Relaxed structures from a DFT study of the aqueous equilibrium [Ga(H2O)6]³⁺ + C6H5O3⁻ ⇌ [Ga(C6H5O3)(H2O)4]²⁺ + 2 H2O; ligand, in any protonation state: maltolate

They can include metastable forms and fragments. Learned potentials proposed many of the starting structures.

A dissolved species (6 C, 1 Ga, 13 H and 7 O atoms, charge +2, singlet), relaxed in B3LYP-D4 in a continuum of water:
27
pbc="F F F"
Ga 0.965 0.295 -1.114
C -3.258 0.428 1.362
C -1.94 -0.189 1.65
O -1.881 -0.848 2.83
C -0.782 -1.467 3.257
C 0.372 -1.478 2.528
C 0.384 -0.807 1.283
O 1.41 -0.744 0.501
C -0.822 -0.146 0.844
O -0.775 0.472 -0.331
H -3.53 1.14 2.158
H -3.228 0.957 0.402
H -4.043 -0.346 1.322
H -0.919 -1.943 4.228
H 1.258 -1.992 2.902
O 2.849 0.044 -1.775
O 0.433 -1.386 -2.154
O 0.487 1.372 -2.753
O 1.625 2.037 -0.272
H -0.52 -1.471 -2.334
H 0.98 2.199 -2.895
H 2.363 2.498 -0.708
H 3.299 -0.765 -1.473
H 0.89 -1.558 -2.996
H 0.472 0.903 -3.606
H 0.933 2.705 -0.117
H 2.98 0.092 -2.739

A dissolved species (6 C, 1 Ga, 15 H and 8 O atoms, charge +2, singlet), relaxed in B3LYP-D4 in a continuum of water:
30
pbc="F F F"
Ga 0.306 1.193 -1.043
C -2.417 -0.732 1.538
C -1.033 -1.271 1.633
O -0.951 -2.508 2.175
C 0.227 -3.126 2.319
C 1.393 -2.552 1.928
C 1.395 -1.245 1.334
O 2.467 -0.689 0.938
C 0.097 -0.601 1.216
O -0.008 0.641 0.734
H -3.104 -1.329 2.151
H -2.769 -0.755 0.492
H -2.445 0.317 1.869
H 0.127 -4.112 2.772
H 2.334 -3.089 2.059
O 0.317 -0.668 -1.888
O 2.264 1.151 -0.78
O -1.685 1.248 -1.435
O 0.609 1.858 -2.937
O 0.262 3.158 -0.532
H -0.478 -1.207 -1.729
H 1.08 -1.228 -1.663
H 2.801 0.939 -1.561
H 2.43 0.423 -0.057
H -2.012 1.928 -2.051
H -2.255 1.279 -0.646
H 0.253 1.304 -3.653
H 0.335 2.773 -3.125
H 1.007 3.447 0.024
H -0.548 3.452 -0.08

A dissolved species (6 C, 1 Ga, 15 H and 8 O atoms, charge +2, singlet), relaxed in B3LYP-D4 in a continuum of water:
30
pbc="F F F"
Ga 1.599 -0.333 -0.032
C -2.567 -1.592 -0.26
C -2.382 -0.119 -0.24
O -3.485 0.591 0.043
C -3.477 1.923 0.093
C -2.336 2.631 -0.132
C -1.129 1.945 -0.421
O -0.043 2.639 -0.618
C -1.17 0.512 -0.5
O -0.124 -0.219 -0.851
H -3.624 -1.848 -0.119
H -2.209 -2.008 -1.215
H -1.972 -2.06 0.541
H -4.454 2.345 0.33
H -2.348 3.72 -0.081
O 1.084 -2.206 0.626
O 0.926 0.321 1.797
O 3.407 -0.694 0.883
O 2.403 -1.229 -1.688
O 2.113 1.392 -0.604
H 2.76 1.827 -0.029
H 0.292 -2.564 0.189
H 4.026 -1.253 0.381
H 2.509 -0.621 -2.441
H 0.893 -0.332 2.517
H 1.768 -2.897 0.58
H 1.921 -2.003 -2.027
H 1.382 1.104 2.151
H 3.368 -1.068 1.781
H 0.869 2.098 -0.655

A dissolved species (6 C, 1 Ga, 13 H and 7 O atoms, charge +2, singlet), relaxed in B3LYP-D4 in a continuum of water:
27
pbc="F F F"
Ga 1.429 -0.461 -0.042
C -2.388 2.332 1.239
C -2.263 1.122 0.389
O -3.433 0.69 -0.135
C -3.519 -0.38 -0.923
C -2.423 -1.121 -1.261
C -1.165 -0.726 -0.748
O -0.056 -1.341 -0.992
C -1.101 0.436 0.105
O 0.097 0.775 0.57
H -3.054 2.132 2.095
H -1.403 2.635 1.614
H -2.825 3.162 0.661
H -4.54 -0.58 -1.25
H -2.522 -1.992 -1.909
O 1.914 0.702 -1.651
O 2.927 0.442 0.965
O 2.675 -1.875 -0.742
O 1.182 -1.663 1.598
H 1.735 1.652 -1.533
H 2.82 0.631 -1.999
H 3.377 -0.08 1.652
H 3.621 0.873 0.437
H 3.621 -1.648 -0.78
H 2.445 -2.263 -1.605
H 1.913 -2.262 1.831
H 0.935 -1.194 2.414

A dissolved species with 12 outer waters (6 C, 1 Ga, 37 H and 19 O atoms, charge +2, singlet), relaxed in B3LYP-D4 in a continuum of water:
63
pbc="F F F"
Ga -0.181 -0.73 0.075
C -4.214 -0.161 2.882
C -3.053 -1.082 2.983
O -3.088 -1.922 4.044
C -2.126 -2.812 4.286
C -1.037 -2.944 3.475
C -0.934 -2.096 2.343
O 0.033 -2.128 1.499
C -1.981 -1.131 2.119
O -1.844 -0.343 1.059
H -4.006 0.784 3.413
H -4.412 0.082 1.829
H -5.105 -0.621 3.329
H -2.318 -3.402 5.182
H -0.27 -3.686 3.697
O 1.434 -1.415 -0.814
O -1.169 -2.051 -1.138
O -0.592 0.761 -1.157
O 0.965 0.536 1.168
H -2.135 -1.825 -1.178
H 0.15 1.326 -1.534
H 1.709 0.991 0.681
H 2.255 -1.601 -0.274
H -0.834 -2.003 -2.071
H -1.231 0.59 -1.902
H 0.476 1.249 1.689
H 1.712 -0.964 -1.662
O 4.497 -0.11 -1.38
H 4.376 -0.819 -0.707
H 5.454 -0.011 -1.496
O 1.337 2.186 -2.189
H 1.142 3.078 -2.568
H 1.98 2.296 -1.451
O -0.315 2.36 2.559
H -1.15 2.493 2.042
H 0.13 3.221 2.564
O 3.654 -1.88 0.557
H 3.434 -1.55 1.468
H 3.886 -2.817 0.652
O 2.993 1.767 -0.088
H 3.636 1.151 -0.524
H 3.518 2.37 0.459
O -2.577 2.287 1.039
H -2.363 2.604 0.148
H -2.411 1.314 1.001
O -0.232 -1.634 -3.666
H 0.668 -1.251 -3.607
H -0.179 -2.341 -4.328
O -3.655 -0.974 -1.066
H -3.288 -0.54 -0.27
H -3.384 -0.402 -1.812
O 2.226 -0.247 -3.061
H 1.922 0.682 -2.919
H 3.155 -0.247 -2.747
O 2.724 -0.85 2.874
H 3.288 -0.183 3.295
H 2.036 -0.337 2.395
O -2.221 0.229 -3.206
H -2.341 0.933 -3.861
H -1.599 -0.42 -3.608
O 0.779 4.642 -3.265
H 0.777 4.629 -4.235
H -0.102 4.971 -3.024
